Relaxed structures from a DFT study of S at the coincidence interface of Rh(111) with N-terminated TiN(111)

They can include metastable forms and reference structures, such as a clean host or a free molecule. Learned potentials proposed many of the starting structures, and made any amorphous part.

A periodic cell (N52Rh95STi39), relaxed in r2SCAN with the first 42 atoms held:
187
Lattice="10.7495 0 0 -5.3747 9.3093 0 -5.3747 3.1031 21.6533" pbc="T T T"
Ti 5.374 3.112 17.783
Ti -2.484 3.81 17.783
Ti 0.38 4.551 17.793
Ti 3.301 5.223 17.793
Ti -4.519 5.936 17.786
Ti -1.626 6.723 17.834
Ti 1.259 7.416 17.793
Ti -6.606 8.067 17.834
Ti -0.823 9.596 17.786
Ti -8.7 10.267 17.783
Ti -5.842 10.967 17.786
Ti -2.952 11.709 17.834
Ti -3.728 8.833 17.927
N 0.761 2.892 18.72
N 3.7 3.566 18.724
N -1.254 5.034 18.724
N 1.647 5.73 18.673
N -6.202 6.382 18.72
N -0.368 7.916 18.72
N 2.494 8.59 18.724
N -3.282 7.118 18.843
N -5.437 9.304 18.843
N -2.466 10.077 18.843
N -4.146 4.289 18.853
N 0.416 10.743 18.853
N -7.455 11.467 18.853
Rh -2.357 3.338 20.601
Rh 0.396 3.372 20.629
Rh 3.08 3.438 20.626
Rh -5.03 3.458 20.601
Rh -1.055 5.634 20.626
Rh -6.436 5.826 20.629
Rh -3.788 5.757 20.551
Rh -2.447 7.959 20.623
Rh 0.23 7.992 20.629
Rh -7.835 8.117 20.626
Rh -5.126 8.16 20.623
Rh -1.035 10.319 20.551
Rh -9.172 10.393 20.601
Rh -6.362 10.422 20.551
Rh -3.612 10.38 20.623
Rh 1.647 5.73 20.652
Rh 2.96 1.827 1.133
Rh 0.273 1.858 1.136
Rh -1.082 4.207 1.149
Rh 1.595 4.162 1.129
Rh -2.416 6.53 1.137
Rh 0.293 6.547 1.128
Rh 3.008 6.481 1.13
Rh 5.661 6.488 1.129
Rh -1.041 8.843 1.135
Rh 4.349 8.831 1.134
Rh 5.67 1.845 1.158
Rh 8.353 1.856 1.157
Rh 4.304 4.139 1.152
Rh 6.998 4.173 1.155
Rh -3.744 8.834 1.151
Rh 1.673 8.839 1.152
Rh -1.066 1.067 3.329
Rh 1.619 1.073 3.321
Rh 4.305 1.077 3.334
Rh 6.997 1.068 3.342
Rh -2.409 3.404 3.337
Rh 0.277 3.406 3.319
Rh 2.958 3.402 3.332
Rh 5.645 3.4 3.343
Rh -3.752 5.733 3.324
Rh -1.074 5.742 3.317
Rh 1.619 5.733 3.322
Rh 4.306 5.732 3.32
Rh 2.968 8.05 3.337
Rh -5.096 8.055 3.319
Rh -2.41 8.062 3.317
Rh 0.278 8.055 3.323
Rh -1.082 2.615 5.517
Rh 1.601 2.62 5.506
Rh 4.297 2.625 5.537
Rh 6.982 2.625 5.537
Rh -2.43 4.948 5.53
Rh 0.238 4.963 5.48
Rh 2.958 4.956 5.496
Rh 5.654 4.954 5.51
Rh -3.761 7.277 5.522
Rh -1.083 7.286 5.517
Rh 1.611 7.286 5.518
Rh 4.307 7.274 5.523
Rh -5.107 9.601 5.525
Rh -2.422 9.601 5.518
Rh 0.262 9.617 5.527
Rh 2.953 9.611 5.535
Rh 1.551 4.214 7.618
Rh 0.252 1.803 7.716
Rh 2.935 1.842 7.733
Rh 8.31 1.806 7.73
Rh 5.6 1.861 7.75
Rh -1.077 4.146 7.692
Rh 4.309 4.218 7.731
Rh 7.002 4.181 7.736
Rh -2.417 6.487 7.722
Rh 0.247 6.507 7.689
Rh 2.95 6.537 7.702
Rh 5.658 6.524 7.717
Rh -3.769 8.819 7.686
Rh -1.117 8.827 7.719
Rh 1.559 8.828 7.714
Rh 4.277 8.823 7.721
S 2.795 3.569 9.38
Rh -2.377 3.297 9.89
Rh 0.341 3.321 9.883
Rh 5.683 3.483 9.928
Rh -1.054 5.623 9.88
Rh 1.625 5.729 9.861
Rh 4.33 5.855 9.898
Rh -2.481 7.975 9.916
Rh 0.166 8.018 9.891
Rh -5.142 8.119 9.914
Rh 2.856 8.091 9.89
Rh -3.755 10.316 9.907
Rh 1.466 10.386 9.923
Rh -3.707 5.67 9.963
Rh -6.528 10.356 9.968
Rh -1.128 10.434 9.977
N -2 2.155 11.675
N -4.154 4.344 11.686
N -3.291 7.181 11.686
N -5.355 9.305 11.678
N -2.473 10.047 11.659
N 0.415 10.696 11.709
N 0.843 2.881 11.797
N -1.231 5.079 11.801
N 1.675 5.71 11.85
N 4.564 6.422 11.807
N -0.383 7.899 11.809
N 2.55 8.569 11.805
N 3.719 3.557 11.9
Ti 7.052 2.634 12.61
Ti 4.144 1.901 12.727
Ti -0.807 3.386 12.674
Ti 4.948 4.741 12.722
Ti -2.908 5.528 12.731
Ti 0.024 6.233 12.719
Ti 2.929 6.902 12.723
Ti -4.954 7.657 12.736
Ti -2.059 8.358 12.729
Ti 0.896 9.066 12.695
Ti -6.969 9.803 12.744
Ti -4.106 10.508 12.73
Ti 2.096 4.032 12.766
N 5.406 3.099 14.048
N -2.474 3.818 14.023
N 2.08 10.274 14.029
N 2.483 2.373 14.082
N 0.417 4.537 14.092
N 3.318 5.258 14.104
N -4.533 5.978 14.064
N -1.653 6.697 14.068
N 1.249 7.405 14.09
N -6.594 8.123 14.073
N -3.711 8.837 14.061
N -0.829 9.554 14.068
N -5.774 10.977 14.055
Ti -4.127 4.286 15.244
Ti 0.44 10.745 15.24
Ti -7.448 11.473 15.234
Ti 0.804 2.849 15.268
Ti 3.736 3.554 15.281
Ti -1.264 5.024 15.257
Ti 1.656 5.732 15.266
Ti -6.172 6.442 15.268
Ti -3.297 7.182 15.29
Ti -0.413 7.9 15.265
Ti 2.508 8.613 15.262
Ti -5.356 9.3 15.292
Ti -2.489 10.023 15.29
N 2.067 4.054 16.439
N -0.003 6.212 16.437
N 2.901 6.926 16.438
N -3.717 2.628 16.463
N -0.838 3.341 16.455
N 4.974 4.769 16.459
N -2.897 5.486 16.468
N -4.951 7.648 16.502
N -2.073 8.36 16.499
N 0.831 9.082 16.454
N -7.031 9.797 16.466
N -4.134 10.495 16.5
N -1.228 11.219 16.472

A periodic cell (N52Rh95STi39), relaxed in r2SCAN with the first 42 atoms held:
187
Lattice="10.7495 0 0 -5.3747 9.3093 0 -5.3747 3.1031 21.6533" pbc="T T T"
Ti 5.374 3.112 17.783
Ti -2.484 3.81 17.783
Ti 0.38 4.551 17.793
Ti 3.301 5.223 17.793
Ti -4.519 5.936 17.786
Ti -1.626 6.723 17.834
Ti 1.259 7.416 17.793
Ti -6.606 8.067 17.834
Ti -0.823 9.596 17.786
Ti -8.7 10.267 17.783
Ti -5.842 10.967 17.786
Ti -2.952 11.709 17.834
Ti -3.728 8.833 17.927
N 0.761 2.892 18.72
N 3.7 3.566 18.724
N -1.254 5.034 18.724
N 1.647 5.73 18.673
N -6.202 6.382 18.72
N -0.368 7.916 18.72
N 2.494 8.59 18.724
N -3.282 7.118 18.843
N -5.437 9.304 18.843
N -2.466 10.077 18.843
N -4.146 4.289 18.853
N 0.416 10.743 18.853
N -7.455 11.467 18.853
Rh -2.357 3.338 20.601
Rh 0.396 3.372 20.629
Rh 3.08 3.438 20.626
Rh -5.03 3.458 20.601
Rh -1.055 5.634 20.626
Rh -6.436 5.826 20.629
Rh -3.788 5.757 20.551
Rh -2.447 7.959 20.623
Rh 0.23 7.992 20.629
Rh -7.835 8.117 20.626
Rh -5.126 8.16 20.623
Rh -1.035 10.319 20.551
Rh -9.172 10.393 20.601
Rh -6.362 10.422 20.551
Rh -3.612 10.38 20.623
Rh 1.647 5.73 20.652
Rh 2.975 1.826 1.131
Rh 0.29 1.859 1.136
Rh 4.322 4.145 1.148
Rh 1.619 4.16 1.138
Rh -2.397 6.533 1.136
Rh 3.026 6.485 1.13
Rh 5.68 6.491 1.137
Rh 0.307 6.552 1.135
Rh -1.027 8.844 1.133
Rh 1.689 8.843 1.148
Rh 4.365 8.833 1.137
Rh 5.686 1.848 1.156
Rh 8.37 1.859 1.154
Rh -1.067 4.207 1.16
Rh 7.015 4.177 1.154
Rh -3.728 8.835 1.158
Rh -1.035 1.074 3.332
Rh 1.649 1.078 3.325
Rh 4.336 1.079 3.325
Rh 7.025 1.077 3.337
Rh -2.375 3.412 3.333
Rh 0.314 3.408 3.326
Rh 2.983 3.41 3.327
Rh 5.678 3.408 3.335
Rh -3.721 5.741 3.332
Rh -1.032 5.741 3.34
Rh 1.652 5.734 3.323
Rh 4.335 5.737 3.325
Rh -5.068 8.062 3.329
Rh -2.38 8.064 3.326
Rh 0.309 8.053 3.313
Rh 2.997 8.054 3.334
Rh -1.039 2.629 5.512
Rh 1.653 2.63 5.53
Rh 4.348 2.627 5.49
Rh 7.028 2.63 5.53
Rh 5.697 4.944 5.52
Rh -2.378 4.959 5.527
Rh 0.307 4.954 5.516
Rh 3.003 4.954 5.522
Rh -3.721 7.292 5.532
Rh -1.034 7.294 5.524
Rh 1.65 7.287 5.508
Rh 4.345 7.285 5.527
Rh -5.066 9.616 5.535
Rh -2.364 9.621 5.53
Rh 0.312 9.622 5.509
Rh 2.986 9.627 5.533
Rh 0.321 1.833 7.728
Rh 8.385 1.835 7.699
Rh 3.002 1.866 7.718
Rh -3.655 4.235 7.715
Rh -1.004 4.157 7.699
Rh 1.653 4.197 7.705
Rh 4.359 4.223 7.703
Rh -5.056 6.543 7.721
Rh -2.362 6.52 7.718
Rh 0.309 6.507 7.698
Rh 2.987 6.525 7.704
Rh -3.723 8.849 7.704
Rh -1.054 8.822 7.709
Rh 1.621 8.816 7.676
Rh 4.322 8.837 7.724
S 5.316 2.036 8.266
Rh 1.501 10.422 9.787
Rh -2.349 3.326 9.866
Rh 0.365 3.358 9.891
Rh 3.032 3.498 9.914
Rh -1.024 5.647 9.887
Rh -3.669 5.759 9.934
Rh 1.645 5.75 9.865
Rh 4.339 5.858 9.9
Rh -2.437 8.019 9.927
Rh 0.213 8.03 9.891
Rh -5.116 8.149 9.914
Rh 2.891 8.114 9.884
Rh -3.7 10.389 9.934
Rh 5.728 3.582 9.951
Rh -6.498 10.373 9.958
Rh -1.1 10.447 10.072
N -2.034 2.151 11.67
N -4.17 4.33 11.728
N -3.312 7.167 11.67
N -5.381 9.294 11.678
N -2.521 10.021 11.704
N 0.382 10.692 11.695
N 0.791 2.869 11.795
N 3.658 3.543 11.817
N -1.26 5.075 11.795
N 1.642 5.727 11.846
N 4.544 6.42 11.803
N -0.411 7.891 11.795
N 2.52 8.568 11.798
Ti 7.013 2.611 12.602
Ti -0.858 3.388 12.683
Ti 2.025 4.042 12.732
Ti 4.915 4.735 12.702
Ti -2.939 5.52 12.734
Ti -0.013 6.233 12.727
Ti 2.905 6.91 12.726
Ti -4.977 7.645 12.741
Ti -2.086 8.345 12.739
Ti 0.862 9.057 12.694
Ti -6.999 9.797 12.728
Ti -4.142 10.497 12.74
Ti 4.104 1.87 12.768
N 5.367 3.095 14.034
N -2.497 3.813 14.026
N 2.057 10.272 14.025
N 2.462 2.375 14.077
N 0.396 4.534 14.085
N 3.299 5.248 14.091
N -4.552 5.975 14.062
N -1.672 6.692 14.071
N 1.232 7.402 14.085
N -6.614 8.118 14.069
N -3.733 8.829 14.068
N -0.848 9.546 14.063
N -5.798 10.969 14.058
Ti -4.148 4.279 15.237
Ti 0.419 10.744 15.239
Ti -7.463 11.47 15.235
Ti 0.796 2.847 15.265
Ti 3.713 3.555 15.269
Ti -1.274 5.02 15.261
Ti 1.641 5.732 15.261
Ti -6.188 6.436 15.265
Ti -3.312 7.173 15.293
Ti -0.429 7.905 15.265
Ti 2.492 8.611 15.259
Ti -5.375 9.296 15.291
Ti -2.509 10.018 15.296
N 2.054 4.054 16.437
N -0.013 6.21 16.436
N 2.89 6.923 16.436
N -3.729 2.626 16.463
N -0.85 3.338 16.454
N 4.961 4.766 16.455
N -2.908 5.482 16.468
N -4.964 7.643 16.5
N -2.085 8.358 16.503
N 0.821 9.082 16.454
N -7.043 9.796 16.466
N -4.146 10.493 16.502
N -1.241 11.219 16.47

A periodic cell (N52Rh95STi39), relaxed in r2SCAN with the first 42 atoms held:
187
Lattice="10.7495 0 0 -5.3747 9.3093 0 -5.3747 3.1031 21.6533" pbc="T T T"
Ti 5.374 3.112 17.783
Ti -2.484 3.81 17.783
Ti 0.38 4.551 17.793
Ti 3.301 5.223 17.793
Ti -4.519 5.936 17.786
Ti -1.626 6.723 17.834
Ti 1.259 7.416 17.793
Ti -6.606 8.067 17.834
Ti -0.823 9.596 17.786
Ti -8.7 10.267 17.783
Ti -5.842 10.967 17.786
Ti -2.952 11.709 17.834
Ti -3.728 8.833 17.927
N 0.761 2.892 18.72
N 3.7 3.566 18.724
N -1.254 5.034 18.724
N 1.647 5.73 18.673
N -6.202 6.382 18.72
N -0.368 7.916 18.72
N 2.494 8.59 18.724
N -3.282 7.118 18.843
N -5.437 9.304 18.843
N -2.466 10.077 18.843
N -4.146 4.289 18.853
N 0.416 10.743 18.853
N -7.455 11.467 18.853
Rh -2.357 3.338 20.601
Rh 0.396 3.372 20.629
Rh 3.08 3.438 20.626
Rh -5.03 3.458 20.601
Rh -1.055 5.634 20.626
Rh -6.436 5.826 20.629
Rh -3.788 5.757 20.551
Rh -2.447 7.959 20.623
Rh 0.23 7.992 20.629
Rh -7.835 8.117 20.626
Rh -5.126 8.16 20.623
Rh -1.035 10.319 20.551
Rh -9.172 10.393 20.601
Rh -6.362 10.422 20.551
Rh -3.612 10.38 20.623
Rh 1.647 5.73 20.652
Rh 2.982 1.829 1.132
Rh 0.299 1.857 1.14
Rh 1.619 4.163 1.13
Rh -2.392 6.533 1.131
Rh 0.316 6.55 1.127
Rh 3.031 6.483 1.132
Rh 5.684 6.489 1.137
Rh -1.02 8.844 1.137
Rh 4.369 8.831 1.136
Rh 5.689 1.848 1.154
Rh 8.37 1.857 1.163
Rh 4.327 4.142 1.153
Rh -1.055 4.216 1.157
Rh 7.02 4.177 1.157
Rh -3.722 8.833 1.154
Rh 1.693 8.84 1.15
Rh -1.024 1.072 3.332
Rh 1.654 1.08 3.314
Rh 4.344 1.079 3.326
Rh 7.038 1.075 3.333
Rh -2.365 3.412 3.343
Rh 0.323 3.408 3.323
Rh 2.998 3.407 3.336
Rh 5.688 3.41 3.341
Rh -3.709 5.739 3.332
Rh -1.022 5.735 3.327
Rh 1.66 5.732 3.326
Rh 4.343 5.737 3.328
Rh -5.057 8.059 3.325
Rh -2.367 8.063 3.319
Rh 0.317 8.058 3.323
Rh 3.007 8.053 3.338
Rh -1.023 2.625 5.519
Rh 1.666 2.621 5.529
Rh 4.364 2.616 5.53
Rh 7.045 2.635 5.528
Rh -2.363 4.965 5.535
Rh 0.318 4.951 5.512
Rh 3.015 4.954 5.519
Rh 5.707 4.96 5.523
Rh -3.69 7.292 5.528
Rh -1.013 7.292 5.51
Rh 1.656 7.299 5.522
Rh 4.361 7.288 5.531
Rh -5.05 9.613 5.532
Rh -2.359 9.611 5.493
Rh 0.318 9.616 5.52
Rh 3.007 9.621 5.526
Rh 0.336 1.836 7.721
Rh 8.39 1.822 7.718
Rh 3.033 1.864 7.72
Rh 5.713 1.921 7.704
Rh -3.665 4.222 7.73
Rh -0.99 4.157 7.704
Rh 1.679 4.185 7.704
Rh 4.37 4.227 7.709
Rh -5.033 6.545 7.729
Rh -2.327 6.512 7.718
Rh 0.336 6.482 7.686
Rh 3.005 6.518 7.704
Rh -3.714 8.845 7.69
Rh 1.629 8.84 7.684
Rh 4.335 8.829 7.719
S -1.382 8.917 8.258
Rh 1.576 10.396 9.85
Rh -2.309 3.303 9.896
Rh 0.396 3.354 9.888
Rh 3.082 3.481 9.894
Rh 5.764 3.52 9.907
Rh -1.004 5.633 9.886
Rh 1.664 5.74 9.864
Rh 4.36 5.833 9.89
Rh 0.202 8.036 9.854
Rh -5.113 8.134 9.934
Rh 2.901 8.089 9.885
Rh -6.454 10.353 9.94
Rh -3.655 10.404 9.949
Rh -3.663 5.703 9.968
Rh -2.472 8.01 10
Rh -0.989 10.501 9.973
N -2.041 2.162 11.683
N -4.189 4.34 11.688
N -3.341 7.146 11.732
N -5.392 9.298 11.679
N -2.528 10.014 11.708
N 0.364 10.696 11.673
N 0.784 2.872 11.799
N 3.648 3.542 11.808
N -1.273 5.078 11.799
N 1.633 5.731 11.844
N 4.531 6.419 11.803
N -0.418 7.892 11.783
N 2.513 8.571 11.795
Ti 7.003 2.626 12.597
Ti 4.091 1.861 12.745
Ti -0.865 3.394 12.686
Ti 2.018 4.046 12.729
Ti 4.902 4.734 12.697
Ti -0.024 6.238 12.723
Ti 2.895 6.912 12.726
Ti -4.99 7.642 12.742
Ti -2.098 8.343 12.749
Ti 0.848 9.063 12.681
Ti -7.01 9.806 12.727
Ti -4.154 10.501 12.744
Ti -2.952 5.511 12.757
N 5.363 3.098 14.027
N -2.506 3.812 14.027
N 2.045 10.273 14.02
N 2.457 2.375 14.074
N 0.39 4.534 14.086
N 3.291 5.247 14.088
N -4.564 5.972 14.07
N -1.677 6.692 14.076
N 1.224 7.404 14.083
N -6.624 8.119 14.072
N -3.742 8.829 14.075
N -0.855 9.546 14.058
N -5.805 10.971 14.059
Ti -4.156 4.276 15.241
Ti 0.415 10.745 15.233
Ti -7.471 11.47 15.233
Ti 0.79 2.847 15.264
Ti 3.708 3.553 15.262
Ti -1.279 5.021 15.263
Ti 1.638 5.73 15.26
Ti -6.195 6.433 15.267
Ti -3.319 7.175 15.298
Ti -0.431 7.904 15.263
Ti 2.484 8.614 15.258
Ti -5.383 9.296 15.293
Ti -2.514 10.022 15.297
N 2.05 4.054 16.436
N -0.016 6.211 16.435
N 2.885 6.924 16.435
N -3.734 2.625 16.463
N -0.853 3.338 16.455
N 4.955 4.765 16.455
N -2.912 5.481 16.469
N -4.967 7.643 16.502
N -2.088 8.359 16.502
N 0.818 9.083 16.454
N -7.047 9.795 16.467
N -4.149 10.494 16.501
N -1.245 11.218 16.467

A periodic cell (N52Rh96STi39), relaxed in r2SCAN with the first 42 atoms held:
188
Lattice="10.7495 0 0 -5.3747 9.3093 0 -5.3747 3.1031 21.6533" pbc="T T T"
Ti 5.374 3.112 17.783
Ti -2.484 3.81 17.783
Ti 0.38 4.551 17.793
Ti 3.301 5.223 17.793
Ti -4.519 5.936 17.786
Ti -1.626 6.723 17.834
Ti 1.259 7.416 17.793
Ti -6.606 8.067 17.834
Ti -0.823 9.596 17.786
Ti -8.7 10.267 17.783
Ti -5.842 10.967 17.786
Ti -2.952 11.709 17.834
Ti -3.728 8.833 17.927
N 0.761 2.892 18.72
N 3.7 3.566 18.724
N -1.254 5.034 18.724
N 1.647 5.73 18.673
N -6.202 6.382 18.72
N -0.368 7.916 18.72
N 2.494 8.59 18.724
N -3.282 7.118 18.843
N -5.437 9.304 18.843
N -2.466 10.077 18.843
N -4.146 4.289 18.853
N 0.416 10.743 18.853
N -7.455 11.467 18.853
Rh -2.357 3.338 20.601
Rh 0.396 3.372 20.629
Rh 3.08 3.438 20.626
Rh -5.03 3.458 20.601
Rh -1.055 5.634 20.626
Rh -6.436 5.826 20.629
Rh -3.788 5.757 20.551
Rh -2.447 7.959 20.623
Rh 0.23 7.992 20.629
Rh -7.835 8.117 20.626
Rh -5.126 8.16 20.623
Rh -1.035 10.319 20.551
Rh -9.172 10.393 20.601
Rh -6.362 10.422 20.551
Rh -3.612 10.38 20.623
Rh 1.647 5.73 20.652
Rh 0.308 1.848 1.122
Rh 2.991 1.81 1.119
Rh 5.704 1.832 1.143
Rh 8.387 1.847 1.144
Rh 1.629 4.146 1.119
Rh 4.338 4.125 1.134
Rh -1.045 4.199 1.14
Rh 7.034 4.164 1.146
Rh -2.38 6.519 1.127
Rh 0.323 6.533 1.118
Rh 3.042 6.466 1.116
Rh 5.697 6.475 1.126
Rh -3.711 8.819 1.146
Rh -1.009 8.828 1.125
Rh 1.705 8.826 1.139
Rh 4.383 8.817 1.122
Rh -1 1.042 3.302
Rh 1.681 1.047 3.305
Rh 7.06 1.048 3.309
Rh 4.359 1.052 3.303
Rh -2.347 3.388 3.319
Rh 0.336 3.377 3.311
Rh 3.014 3.383 3.3
Rh 5.707 3.386 3.311
Rh -3.691 5.712 3.317
Rh -1.007 5.715 3.323
Rh 1.681 5.696 3.291
Rh 4.366 5.705 3.303
Rh -5.035 8.028 3.309
Rh -2.352 8.034 3.309
Rh 0.335 8.024 3.297
Rh 3.031 8.017 3.303
Rh 1.679 7.214 5.448
Rh -0.986 2.591 5.481
Rh 1.693 2.595 5.492
Rh 4.353 2.599 5.463
Rh 7.079 2.6 5.484
Rh -2.336 4.926 5.51
Rh 0.351 4.913 5.485
Rh 3.046 4.916 5.49
Rh 5.734 4.919 5.5
Rh 4.388 7.243 5.499
Rh -3.675 7.25 5.513
Rh -0.988 7.254 5.515
Rh -5.016 9.574 5.493
Rh -2.331 9.583 5.512
Rh 0.35 9.583 5.457
Rh 3.05 9.582 5.465
Rh 5.729 1.977 7.613
Rh 1.803 8.708 7.569
Rh -2.287 1.782 7.656
Rh 0.39 1.798 7.671
Rh 3.037 1.85 7.696
Rh -0.95 4.106 7.669
Rh 1.719 4.144 7.681
Rh -3.609 4.176 7.711
Rh 4.4 4.189 7.69
Rh 0.358 6.423 7.686
Rh 3.056 6.438 7.674
Rh -4.989 6.481 7.701
Rh -2.307 6.462 7.71
Rh -6.324 8.764 7.66
Rh -3.661 8.795 7.677
Rh -1.035 8.78 7.684
S 0.671 9.744 9.062
Rh -2.209 3.249 9.819
Rh 3.02 7.981 9.846
Rh -6.279 10.275 9.807
Rh 0.444 3.305 9.873
Rh 3.119 3.436 9.88
Rh 5.843 3.437 9.924
Rh -1.005 5.541 9.877
Rh -3.624 5.641 9.922
Rh 1.697 5.667 9.86
Rh 4.415 5.756 9.889
Rh -2.426 7.93 9.929
Rh -5.042 8.045 9.905
Rh -3.63 10.327 9.868
Rh 0.217 7.841 10.016
Rh -1.081 10.447 10.148
Rh 1.987 10.396 10.691
N -4.192 4.336 11.711
N -3.333 7.184 11.678
N -5.421 9.319 11.664
N -2.547 10.048 11.706
N -2.1 2.26 11.763
N 0.754 2.892 11.809
N 3.63 3.566 11.82
N -1.278 5.086 11.815
N 1.63 5.751 11.845
N 4.524 6.441 11.785
N 2.482 8.581 11.756
N -0.437 7.907 11.876
N 0.292 10.75 11.869
Ti -0.891 3.41 12.723
Ti 2 4.069 12.728
Ti 4.887 4.768 12.697
Ti -2.969 5.536 12.74
Ti 2.891 6.941 12.727
Ti -4.995 7.666 12.745
Ti -7.003 9.825 12.733
Ti -4.185 10.525 12.733
Ti 4.038 1.899 12.793
Ti 6.951 2.688 12.765
Ti -0.03 6.234 12.754
Ti -2.129 8.355 12.764
Ti 0.817 9.073 12.796
N 2.432 2.397 14.094
N 5.334 3.133 14.078
N -2.522 3.849 14.071
N 0.377 4.548 14.094
N 3.278 5.275 14.086
N -4.575 5.994 14.062
N -1.694 6.707 14.087
N 1.216 7.415 14.105
N -6.633 8.142 14.062
N -3.756 8.848 14.068
N -0.875 9.558 14.104
N 2.045 10.29 14.057
N -5.817 10.986 14.07
Ti 0.783 2.867 15.273
Ti 3.699 3.576 15.275
Ti -4.168 4.317 15.266
Ti -1.295 5.038 15.278
Ti 1.634 5.75 15.268
Ti -6.205 6.454 15.266
Ti -3.333 7.191 15.295
Ti -0.451 7.909 15.287
Ti 2.478 8.633 15.272
Ti -5.386 9.307 15.289
Ti -2.529 10.03 15.305
Ti 0.397 10.762 15.282
Ti -7.479 11.476 15.26
N 2.039 4.066 16.442
N -0.021 6.221 16.444
N 2.883 6.933 16.441
N -3.741 2.639 16.477
N -0.857 3.349 16.464
N 4.946 4.782 16.463
N -2.918 5.495 16.479
N -4.974 7.654 16.503
N -2.099 8.367 16.51
N 0.811 9.09 16.466
N -7.049 9.803 16.476
N -4.158 10.502 16.505
N -1.26 11.23 16.482
